Relaxed surfaces of FeTi2O5 (Cmcm)

Miller indices refer to the conventional cell with roughly a = 3.8 Å, b = 9.7 Å, c = 10.1 Å. A slab's termination, or an adsorbate's site, needn't be the most stable one. Unless it was free, the lattice is the bulk crystal's, which may come from another functional.

A (023) slab (12 Fe, 60 O and 24 Ti atoms), relaxed in r2SCAN+U with the first 36 atoms held:
96
Lattice="7.4758 0 0 1.8694 17.8789 0 0 0 22.635" pbc="T T F"
O 1.869 7.187 9.721
O 5.607 7.187 9.721
O 3.738 2.596 10.132
O 7.476 2.596 10.132
O 1.869 17.64 10.381
O 5.607 17.64 10.381
O 3.738 14.841 10.605
O 7.476 14.841 10.605
O 1.869 4.709 10.768
O 5.607 4.709 10.768
Fe 3.738 16.822 10.943
Fe 7.476 16.822 10.943
Ti 3.738 4.331 11.129
Ti 7.476 4.331 11.129
O 3.738 10.956 11.186
O 7.476 10.956 11.186
Ti 3.738 13.13 11.225
Ti 7.476 13.13 11.225
Ti 1.869 10.484 11.41
Ti 5.607 10.484 11.41
O 1.869 12.658 11.449
O 5.607 12.658 11.449
Ti 3.738 1.404 11.506
Ti 7.476 1.404 11.506
Fe 1.869 6.793 11.692
Fe 5.607 6.793 11.692
O 1.869 1.026 11.867
O 5.607 1.026 11.867
O 1.869 8.774 12.03
O 5.607 8.774 12.03
O 3.738 5.974 12.254
O 7.476 5.974 12.254
O 3.738 3.139 12.503
O 7.476 3.139 12.503
O 3.738 16.427 12.914
O 7.476 16.427 12.914
O 1.875 6.679 7.33
O 5.611 6.692 7.332
O 3.727 0.848 7.737
O 7.469 0.852 7.741
O 1.875 3.687 7.812
O 5.607 3.694 7.813
Fe 3.768 2.842 8.099
Fe 7.479 2.849 8.106
O 3.743 8.912 8.053
O 7.484 8.912 8.051
O 1.866 14.945 8.246
O 5.604 14.948 8.245
Ti 1.874 8.206 8.288
Ti 5.61 8.217 8.292
Ti 1.865 17.239 8.537
Ti 5.604 17.237 8.537
Ti 1.872 5.316 8.635
Ti 5.608 5.333 8.64
O 3.734 16.664 8.589
O 7.473 16.663 8.589
Ti 3.735 14.601 8.736
Ti 7.474 14.598 8.736
Fe 3.737 10.77 8.964
Fe 7.486 10.764 8.962
O 3.742 5.12 9.131
O 7.476 5.115 9.128
O 3.734 12.81 9.054
O 7.466 12.809 9.056
O 1.869 10.105 9.59
O 5.608 10.118 9.587
O 3.737 13.5 13.045
O 7.475 13.5 13.047
O 3.738 0.617 13.506
O 7.473 0.615 13.504
O 1.873 10.802 13.581
O 5.61 10.803 13.581
Fe 1.869 12.842 13.668
Fe 5.602 12.843 13.669
Ti 1.871 9.012 13.898
Ti 5.608 9.013 13.898
Ti 1.867 0.416 13.999
Ti 5.606 0.399 13.994
O 1.873 6.947 14.046
O 5.611 6.95 14.045
Ti 3.744 6.374 14.098
Ti 7.48 6.375 14.098
Ti 3.736 15.405 14.345
Ti 7.474 15.394 14.341
O 3.741 8.665 14.389
O 7.479 8.665 14.389
Fe 3.737 2.885 14.531
Fe 7.449 2.888 14.534
O 1.868 14.7 14.579
O 5.603 14.699 14.579
O 1.868 2.046 14.822
O 5.608 2.036 14.824
O 3.754 4.882 14.895
O 7.485 4.883 14.896
O 3.735 16.932 15.304
O 7.473 16.919 15.302

A (023) slab (12 Fe, 60 O and 24 Ti atoms), relaxed in r2SCAN+U with the first 36 atoms held:
96
Lattice="7.4758 0 0 1.8694 17.8789 0 0 0 22.635" pbc="T T F"
O 1.869 7.187 8.472
O 5.607 7.187 8.472
O 3.738 2.596 8.882
O 7.476 2.596 8.882
O 1.869 17.64 9.131
O 5.607 17.64 9.131
O 3.738 14.841 9.356
O 7.476 14.841 9.356
O 1.869 4.709 9.518
O 5.607 4.709 9.518
Fe 3.738 16.822 9.694
Fe 7.476 16.822 9.694
Ti 3.738 4.331 9.879
Ti 7.476 4.331 9.879
O 3.738 10.956 9.937
O 7.476 10.956 9.937
Ti 3.738 13.13 9.976
Ti 7.476 13.13 9.976
Ti 1.869 10.484 10.16
Ti 5.607 10.484 10.16
O 1.869 12.658 10.199
O 5.607 12.658 10.199
Ti 3.738 1.404 10.257
Ti 7.476 1.404 10.257
Fe 1.869 6.793 10.442
Fe 5.607 6.793 10.442
O 1.869 1.026 10.617
O 5.607 1.026 10.617
O 1.869 8.774 10.78
O 5.607 8.774 10.78
O 3.738 5.974 11.005
O 7.476 5.974 11.005
O 3.738 3.139 11.254
O 7.476 3.139 11.254
O 3.738 16.427 11.664
O 7.476 16.427 11.664
O 1.869 6.598 6.084
O 5.607 6.598 6.081
O 3.738 0.792 6.444
O 7.474 0.793 6.444
O 5.607 3.589 6.649
O 1.869 3.587 6.651
O 3.738 8.826 6.745
O 7.475 8.826 6.744
Fe 3.74 2.828 6.84
Fe 7.473 2.828 6.839
Ti 1.87 8.146 7.007
Ti 5.607 8.145 7.004
O 1.869 14.906 6.98
O 5.607 14.907 6.979
Ti 1.869 17.209 7.276
Ti 5.607 17.209 7.276
Ti 1.869 5.281 7.419
Ti 5.606 5.285 7.42
O 3.738 16.64 7.361
O 7.476 16.639 7.362
Ti 3.739 14.565 7.486
Ti 7.476 14.565 7.486
Fe 3.737 10.625 7.711
Fe 7.477 10.624 7.71
O 3.738 5.119 7.879
O 7.476 5.119 7.879
O 3.738 12.809 7.906
O 7.476 12.808 7.906
O 1.869 10.161 8.259
O 5.607 10.162 8.257
O 3.738 13.453 11.878
O 7.476 13.452 11.877
O 1.869 10.806 12.229
O 5.607 10.805 12.229
O 3.738 0.617 12.257
O 7.476 0.616 12.257
Fe 1.869 12.99 12.426
Fe 5.607 12.989 12.425
Ti 1.869 9.049 12.65
Ti 1.868 0.453 12.716
Ti 5.606 0.454 12.716
Ti 5.606 9.049 12.65
O 1.87 6.974 12.774
O 5.607 6.974 12.773
Ti 3.738 6.405 12.86
Ti 7.476 6.406 12.86
Ti 3.738 15.47 13.13
Ti 7.476 15.469 13.13
O 3.739 8.708 13.157
O 7.476 8.707 13.156
Fe 3.736 2.907 13.296
Fe 7.475 2.909 13.296
O 1.871 14.789 13.391
O 5.608 14.789 13.391
O 1.868 2.148 13.486
O 5.607 2.148 13.485
O 3.74 4.943 13.692
O 7.478 4.944 13.693
O 3.738 17.017 14.053
O 7.476 17.016 14.052

A (023) slab with H added as an adsorbate (12 Fe, 1 H, 60 O and 24 Ti atoms, net moment 1 μB), relaxed in r2SCAN+U with the first 32 atoms held:
97
Lattice="7.4758 0 0 1.8694 17.8789 0 0 0 22.635" pbc="T T F"
O 1.869 6.598 6.084
O 5.607 6.598 6.082
O 3.738 0.792 6.444
O 7.474 0.793 6.444
O 5.607 3.589 6.649
O 1.869 3.587 6.652
O 3.738 8.826 6.745
O 7.475 8.826 6.745
Fe 3.74 2.828 6.84
Fe 7.473 2.828 6.84
Ti 1.87 8.146 7.008
Ti 5.607 8.145 7.005
O 1.869 14.906 6.98
O 5.607 14.907 6.98
Ti 1.869 17.209 7.276
Ti 5.607 17.209 7.276
Ti 1.869 5.281 7.419
Ti 5.606 5.285 7.42
O 3.738 16.64 7.361
O 7.476 16.639 7.363
Ti 3.739 14.565 7.486
Ti 7.476 14.565 7.486
Fe 3.737 10.625 7.711
Fe 7.477 10.624 7.71
O 3.738 5.119 7.88
O 7.476 5.119 7.88
O 3.738 12.809 7.907
O 7.476 12.808 7.907
O 1.869 10.161 8.259
O 5.607 10.162 8.258
O 1.869 7.187 8.472
O 5.607 7.187 8.472
O 3.743 2.588 8.902
O 7.469 2.569 8.892
O 1.869 17.635 9.131
O 5.608 17.644 9.129
O 3.738 14.831 9.324
O 7.478 14.831 9.324
O 1.865 4.691 9.52
O 5.609 4.697 9.533
Fe 3.742 16.874 9.717
Fe 7.473 16.876 9.72
Ti 3.735 4.283 9.811
Ti 7.474 4.253 9.79
Ti 3.739 13.062 9.941
Ti 7.478 13.063 9.944
O 3.737 10.97 10.004
O 7.478 10.981 10.012
O 1.871 12.612 10.079
O 5.607 12.616 10.071
Ti 1.87 10.539 10.169
Ti 5.608 10.546 10.163
Ti 3.736 1.449 10.36
Ti 7.475 1.433 10.362
Fe 1.858 6.726 10.367
Fe 5.614 6.727 10.376
O 1.87 1.012 10.622
O 5.604 1.017 10.63
O 1.833 8.761 10.809
O 5.647 8.769 10.796
O 3.726 6.006 10.992
O 7.484 5.966 11.002
O 3.72 3.149 11.272
O 7.486 3.128 11.262
O 3.749 16.376 11.615
O 7.466 16.373 11.614
O 3.74 13.427 11.845
O 7.476 13.419 11.848
O 1.895 10.835 12.204
O 5.585 10.842 12.195
O 3.735 0.582 12.276
O 7.48 0.557 12.265
Fe 1.872 12.92 12.42
Fe 5.607 12.917 12.426
Ti 1.836 9.04 12.637
Ti 5.643 9.041 12.623
Ti 1.867 0.371 12.731
Ti 5.609 0.387 12.739
Ti 3.742 6.557 12.843
Ti 7.47 6.353 12.859
O 1.8 6.983 12.907
O 5.695 7.027 12.86
O 3.737 8.663 13.108
Ti 3.741 15.379 13.056
Ti 7.475 15.385 13.058
O 7.481 8.838 13.161
Fe 3.717 2.832 13.311
Fe 7.488 2.868 13.316
O 1.872 14.732 13.339
O 5.607 14.728 13.346
O 1.866 2.085 13.503
O 5.614 2.076 13.505
O 7.35 4.862 13.693
O 4.141 4.863 13.778
H 5.085 4.825 13.997
O 3.738 16.927 14.021
O 7.477 16.929 14.023

A (023) slab with H added as an adsorbate (12 Fe, 1 H, 60 O and 24 Ti atoms, net moment 1 μB), relaxed in r2SCAN+U with the first 32 atoms held:
97
Lattice="7.4758 0 0 1.8694 17.8789 0 0 0 22.635" pbc="T T F"
O 1.869 6.598 6.084
O 5.607 6.598 6.082
O 3.738 0.792 6.444
O 7.474 0.793 6.444
O 5.607 3.589 6.649
O 1.869 3.587 6.652
O 3.738 8.826 6.745
O 7.475 8.826 6.745
Fe 3.74 2.828 6.84
Fe 7.473 2.828 6.84
Ti 1.87 8.146 7.008
Ti 5.607 8.145 7.005
O 1.869 14.906 6.98
O 5.607 14.907 6.98
Ti 1.869 17.209 7.276
Ti 5.607 17.209 7.276
Ti 1.869 5.281 7.419
Ti 5.606 5.285 7.42
O 3.738 16.64 7.361
O 7.476 16.639 7.363
Ti 3.739 14.565 7.486
Ti 7.476 14.565 7.486
Fe 3.737 10.625 7.711
Fe 7.477 10.624 7.71
O 3.738 5.119 7.88
O 7.476 5.119 7.88
O 3.738 12.809 7.907
O 7.476 12.808 7.907
O 1.869 10.161 8.259
O 5.607 10.162 8.258
O 1.869 7.187 8.472
O 5.607 7.187 8.472
O 3.745 2.578 8.898
O 7.466 2.576 8.899
O 1.865 17.644 9.133
O 5.605 17.654 9.134
O 3.734 14.834 9.319
O 7.48 14.836 9.319
O 1.873 4.692 9.54
O 5.603 4.706 9.557
Fe 3.734 16.86 9.709
Fe 7.474 16.862 9.712
Ti 3.737 4.234 9.773
Ti 7.477 4.246 9.796
Ti 3.733 13.044 9.943
Ti 7.482 13.047 9.945
O 3.777 11.012 10.013
O 7.439 11.025 10.014
O 1.87 12.64 10.136
O 5.606 12.658 10.126
Ti 1.867 10.534 10.218
Ti 5.61 10.57 10.157
Ti 3.731 1.419 10.377
Ti 7.47 1.425 10.369
Fe 1.837 6.742 10.354
Fe 5.644 6.747 10.369
O 1.864 1.013 10.623
O 5.599 1.018 10.631
O 5.661 8.766 10.813
O 1.833 8.715 10.898
O 7.498 5.97 11.031
O 3.722 6.063 11.022
O 7.481 3.132 11.268
O 3.719 3.152 11.265
O 3.744 16.393 11.62
O 7.457 16.392 11.619
O 3.737 13.445 11.881
O 7.476 13.444 11.882
O 3.727 0.591 12.281
O 7.469 0.57 12.274
O 5.608 10.809 12.296
O 1.879 10.791 12.373
Fe 1.869 12.911 12.435
Fe 5.606 12.92 12.427
Ti 5.656 9.032 12.62
Ti 1.852 0.358 12.747
Ti 1.846 9.027 12.68
Ti 5.606 0.369 12.752
Ti 3.745 6.531 12.789
O 5.619 6.922 12.805
Ti 7.473 6.366 12.876
O 1.89 6.831 12.969
Ti 3.735 15.365 13.043
Ti 7.471 15.37 13.045
O 3.763 8.552 13.1
O 7.472 8.61 13.181
Fe 3.71 2.787 13.293
Fe 7.47 2.882 13.323
O 1.868 14.75 13.345
O 5.603 14.747 13.354
O 1.849 2.091 13.508
O 5.6 2.087 13.509
O 7.306 4.894 13.734
O 4.05 4.919 13.783
O 3.727 16.928 14.023
O 7.476 16.93 14.025
H 4.982 4.893 14.06

A (023) slab with H added as an adsorbate (12 Fe, 1 H, 60 O and 24 Ti atoms, net moment 1 μB), relaxed in r2SCAN+U with the first 32 atoms held:
97
Lattice="7.4758 0 0 1.8694 17.8789 0 0 0 22.635" pbc="T T F"
O 1.869 6.598 6.084
O 5.607 6.598 6.082
O 3.738 0.792 6.444
O 7.474 0.793 6.444
O 5.607 3.589 6.649
O 1.869 3.587 6.652
O 3.738 8.826 6.745
O 7.475 8.826 6.745
Fe 3.74 2.828 6.84
Fe 7.473 2.828 6.84
Ti 1.87 8.146 7.008
Ti 5.607 8.145 7.005
O 1.869 14.906 6.98
O 5.607 14.907 6.98
Ti 1.869 17.209 7.276
Ti 5.607 17.209 7.276
Ti 1.869 5.281 7.419
Ti 5.606 5.285 7.42
O 3.738 16.64 7.361
O 7.476 16.639 7.363
Ti 3.739 14.565 7.486
Ti 7.476 14.565 7.486
Fe 3.737 10.625 7.711
Fe 7.477 10.624 7.71
O 3.738 5.119 7.88
O 7.476 5.119 7.88
O 3.738 12.809 7.907
O 7.476 12.808 7.907
O 1.869 10.161 8.259
O 5.607 10.162 8.258
O 1.869 7.187 8.472
O 5.607 7.187 8.472
O 3.74 2.563 8.896
O 7.473 2.56 8.895
O 1.868 17.641 9.132
O 5.608 17.655 9.125
O 3.734 14.838 9.316
O 7.48 14.831 9.321
O 1.868 4.677 9.517
O 5.608 4.679 9.519
Fe 3.743 16.872 9.673
Fe 7.47 16.872 9.674
Ti 3.738 4.244 9.786
Ti 7.475 4.24 9.787
Ti 3.736 13.049 9.927
Ti 7.478 13.043 9.922
O 3.738 10.942 10.036
O 7.475 10.936 10.029
Ti 1.869 10.518 10.165
Ti 5.606 10.53 10.173
O 1.861 12.583 10.191
O 5.616 12.607 10.213
Ti 3.737 1.43 10.373
Ti 7.475 1.425 10.371
Fe 1.868 6.704 10.37
Fe 5.606 6.712 10.373
O 1.869 1.008 10.638
O 5.605 1.011 10.641
O 1.871 8.738 10.793
O 5.605 8.752 10.796
O 3.737 5.956 10.981
O 7.475 5.954 10.983
O 3.735 3.13 11.266
O 7.479 3.123 11.268
O 3.817 16.367 11.574
O 7.395 16.368 11.571
O 3.68 13.484 12.048
O 7.531 13.486 12.035
O 7.476 0.527 12.258
O 3.736 0.577 12.289
O 1.865 10.752 12.261
O 5.608 10.781 12.252
Fe 1.867 12.806 12.376
Fe 5.606 12.905 12.385
Ti 1.869 8.967 12.626
Ti 5.605 8.991 12.626
Ti 1.864 0.396 12.741
Ti 5.609 0.404 12.742
Ti 3.74 6.365 12.829
Ti 7.471 6.375 12.828
O 1.869 6.914 12.772
O 5.604 6.924 12.76
Ti 3.842 15.373 12.989
Ti 7.371 15.378 12.987
O 3.739 8.634 13.142
O 7.473 8.628 13.141
Fe 3.734 2.897 13.321
Fe 7.482 2.923 13.33
O 5.607 14.773 13.38
O 1.856 2.088 13.503
O 5.617 2.089 13.506
O 1.866 14.872 13.628
O 3.744 4.901 13.687
O 7.462 4.918 13.7
O 3.713 16.912 14.003
O 7.5 16.914 14.001
H 1.866 15.393 14.449

A (023) slab with H added as an adsorbate (12 Fe, 1 H, 60 O and 24 Ti atoms, net moment 1 μB), relaxed in r2SCAN+U with the first 32 atoms held:
97
Lattice="7.4758 0 0 1.8694 17.8789 0 0 0 22.635" pbc="T T F"
O 1.869 6.598 6.084
O 5.607 6.598 6.082
O 3.738 0.792 6.444
O 7.474 0.793 6.444
O 5.607 3.589 6.649
O 1.869 3.587 6.652
O 3.738 8.826 6.745
O 7.475 8.826 6.745
Fe 3.74 2.828 6.84
Fe 7.473 2.828 6.84
Ti 1.87 8.146 7.008
Ti 5.607 8.145 7.005
O 1.869 14.906 6.98
O 5.607 14.907 6.98
Ti 1.869 17.209 7.276
Ti 5.607 17.209 7.276
Ti 1.869 5.281 7.419
Ti 5.606 5.285 7.42
O 3.738 16.64 7.361
O 7.476 16.639 7.363
Ti 3.739 14.565 7.486
Ti 7.476 14.565 7.486
Fe 3.737 10.625 7.711
Fe 7.477 10.624 7.71
O 3.738 5.119 7.88
O 7.476 5.119 7.88
O 3.738 12.809 7.907
O 7.476 12.808 7.907
O 1.869 10.161 8.259
O 5.607 10.162 8.258
O 1.869 7.187 8.472
O 5.607 7.187 8.472
O 3.751 2.562 8.899
O 7.462 2.557 8.9
O 1.867 17.64 9.127
O 5.608 17.658 9.119
O 3.755 14.84 9.312
O 7.459 14.84 9.312
O 1.867 4.656 9.509
O 5.608 4.687 9.532
Fe 3.744 16.888 9.664
Fe 7.468 16.889 9.668
Ti 3.738 4.245 9.788
Ti 7.475 4.238 9.788
Ti 3.719 13.065 9.934
Ti 7.495 13.067 9.938
O 1.87 12.695 10.047
Ti 5.609 10.521 10.146
O 3.761 11.007 10.093
O 7.452 11.007 10.094
O 5.606 12.663 10.185
Ti 1.871 10.489 10.264
Ti 3.738 1.435 10.38
Ti 7.476 1.427 10.381
Fe 1.866 6.675 10.354
Fe 5.607 6.71 10.384
O 1.871 1.004 10.635
O 5.607 1.011 10.648
O 5.605 8.772 10.803
O 1.864 8.63 10.888
O 3.712 5.939 11.002
O 7.499 5.936 11.006
O 3.726 3.123 11.271
O 7.49 3.113 11.274
O 3.823 16.369 11.549
O 7.396 16.367 11.547
O 3.644 13.543 11.861
O 7.568 13.541 11.86
O 7.481 0.493 12.258
O 3.736 0.558 12.287
O 5.607 10.792 12.326
Fe 1.867 12.628 12.257
Fe 5.609 12.767 12.342
O 1.867 10.731 12.436
Ti 5.603 8.961 12.647
Ti 1.868 0.351 12.735
Ti 5.611 0.376 12.745
O 5.602 6.894 12.715
Ti 1.869 8.898 12.673
Ti 3.739 6.33 12.854
Ti 7.468 6.344 12.853
O 1.868 6.874 12.93
Ti 3.841 15.323 12.931
Ti 7.375 15.336 12.936
O 3.773 8.586 13.17
O 7.436 8.578 13.17
Fe 3.727 2.864 13.326
Fe 7.505 2.903 13.339
O 5.606 14.665 13.273
O 1.857 2.045 13.506
O 5.623 2.039 13.521
O 1.87 14.791 13.569
O 3.793 4.857 13.698
O 7.407 4.878 13.715
O 3.735 16.842 13.977
O 7.48 16.847 13.981
H 1.869 15.247 14.424

A (023) slab with H added as an adsorbate (12 Fe, 1 H, 60 O and 24 Ti atoms, net moment 0.4 μB), relaxed in r2SCAN+U with the first 32 atoms held:
97
Lattice="7.4758 0 0 1.8694 17.8789 0 0 0 22.635" pbc="T T F"
O 1.869 6.598 6.084
O 5.607 6.598 6.082
O 3.738 0.792 6.444
O 7.474 0.793 6.444
O 5.607 3.589 6.649
O 1.869 3.587 6.652
O 3.738 8.826 6.745
O 7.475 8.826 6.745
Fe 3.74 2.828 6.84
Fe 7.473 2.828 6.84
Ti 1.87 8.146 7.008
Ti 5.607 8.145 7.005
O 1.869 14.906 6.98
O 5.607 14.907 6.98
Ti 1.869 17.209 7.276
Ti 5.607 17.209 7.276
Ti 1.869 5.281 7.419
Ti 5.606 5.285 7.42
O 3.738 16.64 7.361
O 7.476 16.639 7.363
Ti 3.739 14.565 7.486
Ti 7.476 14.565 7.486
Fe 3.737 10.625 7.711
Fe 7.477 10.624 7.71
O 3.738 5.119 7.88
O 7.476 5.119 7.88
O 3.738 12.809 7.907
O 7.476 12.808 7.907
O 1.869 10.161 8.259
O 5.607 10.162 8.258
O 1.869 7.187 8.472
O 5.607 7.187 8.472
O 3.726 2.569 8.902
O 7.484 2.568 8.901
O 1.874 17.645 9.135
O 5.602 17.645 9.135
O 3.739 14.837 9.32
O 7.477 14.835 9.321
O 1.869 4.683 9.535
O 5.606 4.687 9.521
Fe 3.738 16.858 9.702
Fe 7.476 16.85 9.667
Ti 3.742 4.259 9.783
Ti 7.473 4.26 9.783
Ti 3.739 13.044 9.931
Ti 7.476 13.034 9.92
O 3.739 11.004 10.02
O 7.476 11 10.012
O 1.869 12.643 10.147
O 5.608 12.644 10.143
Ti 1.871 10.549 10.187
Ti 5.606 10.549 10.184
Ti 3.736 1.434 10.369
Ti 7.477 1.435 10.368
Fe 1.869 6.742 10.379
Fe 5.607 6.745 10.377
O 1.869 1.013 10.649
O 5.607 0.989 10.616
O 1.865 8.758 10.82
O 5.61 8.76 10.82
O 3.74 5.967 10.996
O 7.474 5.966 10.993
O 3.773 3.131 11.271
O 7.447 3.132 11.27
O 3.735 16.389 11.618
O 7.476 16.386 11.61
O 3.739 13.463 11.908
O 7.477 13.473 11.909
O 3.757 0.582 12.298
O 7.457 0.591 12.304
O 1.867 10.799 12.298
O 5.611 10.802 12.296
Fe 1.873 12.897 12.412
Fe 5.605 12.897 12.411
Ti 1.867 9.017 12.639
Ti 5.609 9.02 12.64
Ti 5.607 0.227 12.651
Ti 1.87 0.339 12.744
Ti 3.74 6.425 12.824
Ti 7.473 6.419 12.823
O 1.868 6.916 12.771
O 5.607 6.924 12.772
Ti 3.737 15.338 13.028
Ti 7.476 15.292 13.021
O 3.737 8.61 13.15
O 7.476 8.612 13.154
Fe 3.574 3.067 13.307
Fe 7.64 3.056 13.305
O 1.859 14.741 13.36
O 5.617 14.743 13.359
O 1.873 2.063 13.523
O 5.603 2.116 13.655
O 7.464 4.945 13.722
O 3.749 4.954 13.729
O 3.739 16.91 14.016
O 7.478 16.905 13.991
H 5.605 1.924 14.601

A (023) slab with H added as an adsorbate (12 Fe, 1 H, 60 O and 24 Ti atoms, net moment 1 μB), relaxed in r2SCAN+U with the first 32 atoms held:
97
Lattice="7.4758 0 0 1.8694 17.8789 0 0 0 22.635" pbc="T T F"
O 1.869 6.598 6.084
O 5.607 6.598 6.082
O 3.738 0.792 6.444
O 7.474 0.793 6.444
O 5.607 3.589 6.649
O 1.869 3.587 6.652
O 3.738 8.826 6.745
O 7.475 8.826 6.745
Fe 3.74 2.828 6.84
Fe 7.473 2.828 6.84
Ti 1.87 8.146 7.008
Ti 5.607 8.145 7.005
O 1.869 14.906 6.98
O 5.607 14.907 6.98
Ti 1.869 17.209 7.276
Ti 5.607 17.209 7.276
Ti 1.869 5.281 7.419
Ti 5.606 5.285 7.42
O 3.738 16.64 7.361
O 7.476 16.639 7.363
Ti 3.739 14.565 7.486
Ti 7.476 14.565 7.486
Fe 3.737 10.625 7.711
Fe 7.477 10.624 7.71
O 3.738 5.119 7.88
O 7.476 5.119 7.88
O 3.738 12.809 7.907
O 7.476 12.808 7.907
O 1.869 10.161 8.259
O 5.607 10.162 8.258
O 1.869 7.187 8.472
O 5.607 7.187 8.472
O 3.732 2.564 8.893
O 7.481 2.564 8.893
O 1.884 17.64 9.14
O 5.59 17.639 9.14
O 3.74 14.826 9.327
O 7.476 14.847 9.315
O 1.869 4.683 9.526
O 5.607 4.683 9.519
Fe 3.737 16.846 9.729
Fe 7.476 16.851 9.705
Ti 3.738 4.247 9.786
Ti 7.476 4.247 9.786
Ti 3.739 13.029 9.911
Ti 7.477 13.055 9.94
O 3.738 10.926 10.017
O 7.476 10.938 10.04
Ti 1.866 10.543 10.161
Ti 5.61 10.545 10.162
O 1.894 12.581 10.181
O 5.583 12.58 10.188
Ti 3.755 1.423 10.358
Ti 7.456 1.423 10.358
Fe 1.869 6.725 10.375
Fe 5.607 6.724 10.374
O 5.606 1 10.604
O 1.868 1.024 10.669
O 1.868 8.757 10.796
O 5.609 8.756 10.799
O 3.74 5.965 10.987
O 7.474 5.964 10.986
O 3.756 3.128 11.263
O 7.457 3.128 11.263
O 3.727 16.354 11.647
O 7.475 16.374 11.626
O 3.74 13.476 11.967
O 7.472 13.457 11.997
O 3.746 0.567 12.264
O 7.466 0.568 12.267
O 1.878 10.787 12.263
O 5.599 10.786 12.266
Fe 1.848 12.906 12.409
Fe 5.624 12.902 12.432
Ti 1.87 9.01 12.619
Ti 5.606 9.007 12.62
Ti 5.605 0.335 12.749
Ti 1.868 0.537 12.686
Ti 3.736 6.406 12.82
Ti 7.479 6.405 12.819
O 1.87 6.93 12.754
O 5.608 6.923 12.768
Ti 3.736 15.228 12.952
Ti 7.476 15.335 13.04
O 3.738 8.624 13.136
O 7.476 8.628 13.135
Fe 3.852 3.009 13.319
Fe 7.36 3.007 13.319
O 1.882 14.762 13.387
O 5.589 14.756 13.394
O 1.871 2.113 13.497
O 5.605 2.067 13.516
O 3.717 4.94 13.708
O 7.498 4.938 13.706
O 7.468 16.92 14.033
O 3.747 16.975 14.062
H 3.864 17.103 15.004

A (023) slab with H added as an adsorbate (12 Fe, 1 H, 60 O and 24 Ti atoms, net moment 1 μB), relaxed in r2SCAN+U with the first 32 atoms held:
97
Lattice="7.4758 0 0 1.8694 17.8789 0 0 0 22.635" pbc="T T F"
O 1.869 6.598 6.084
O 5.607 6.598 6.082
O 3.738 0.792 6.444
O 7.474 0.793 6.444
O 5.607 3.589 6.649
O 1.869 3.587 6.652
O 3.738 8.826 6.745
O 7.475 8.826 6.745
Fe 3.74 2.828 6.84
Fe 7.473 2.828 6.84
Ti 1.87 8.146 7.008
Ti 5.607 8.145 7.005
O 1.869 14.906 6.98
O 5.607 14.907 6.98
Ti 1.869 17.209 7.276
Ti 5.607 17.209 7.276
Ti 1.869 5.281 7.419
Ti 5.606 5.285 7.42
O 3.738 16.64 7.361
O 7.476 16.639 7.363
Ti 3.739 14.565 7.486
Ti 7.476 14.565 7.486
Fe 3.737 10.625 7.711
Fe 7.477 10.624 7.71
O 3.738 5.119 7.88
O 7.476 5.119 7.88
O 3.738 12.809 7.907
O 7.476 12.808 7.907
O 1.869 10.161 8.259
O 5.607 10.162 8.258
O 1.869 7.187 8.472
O 5.607 7.187 8.472
O 3.729 2.562 8.901
O 7.485 2.562 8.9
O 1.878 17.642 9.138
O 5.598 17.642 9.139
O 3.737 14.826 9.329
O 7.474 14.858 9.311
O 1.869 4.681 9.531
O 5.607 4.687 9.518
Fe 7.476 16.846 9.671
Fe 3.738 16.853 9.713
Ti 3.741 4.241 9.78
Ti 7.472 4.241 9.78
Ti 3.737 13.041 9.939
Ti 7.474 13.058 9.943
O 3.738 10.921 10.011
O 7.476 10.939 10.045
Ti 1.867 10.546 10.164
Ti 5.608 10.544 10.16
O 1.912 12.572 10.188
O 5.563 12.572 10.18
Ti 3.738 1.418 10.373
Ti 7.476 1.419 10.372
Fe 1.869 6.723 10.373
Fe 5.607 6.725 10.373
O 1.869 1.014 10.646
O 5.607 0.98 10.609
O 1.871 8.753 10.801
O 5.605 8.753 10.798
O 3.738 5.966 10.991
O 7.475 5.967 10.99
O 3.771 3.129 11.268
O 7.443 3.13 11.267
O 3.738 16.399 11.632
O 7.477 16.375 11.628
O 3.738 13.479 11.931
O 7.481 13.452 12.029
O 3.759 0.594 12.302
O 7.455 0.594 12.302
O 1.878 10.783 12.266
O 5.598 10.783 12.262
Fe 1.884 12.915 12.42
Fe 5.601 12.916 12.4
Ti 1.87 9.008 12.619
Ti 5.606 9.011 12.617
Ti 5.607 0.211 12.666
Ti 1.869 0.339 12.749
Ti 3.74 6.413 12.817
Ti 7.473 6.414 12.816
O 1.869 6.919 12.768
O 5.607 6.926 12.763
Ti 3.74 15.348 13.048
Ti 7.476 15.274 13.039
O 3.738 8.615 13.133
O 7.476 8.618 13.13
Fe 3.583 3.041 13.303
Fe 7.63 3.041 13.302
O 1.875 14.763 13.388
O 5.604 14.765 13.382
O 1.869 2.07 13.522
O 5.606 2.118 13.672
O 3.753 4.942 13.711
O 7.461 4.942 13.71
O 3.739 16.932 14.03
O 7.478 16.91 14.007
H 5.61 1.933 14.619
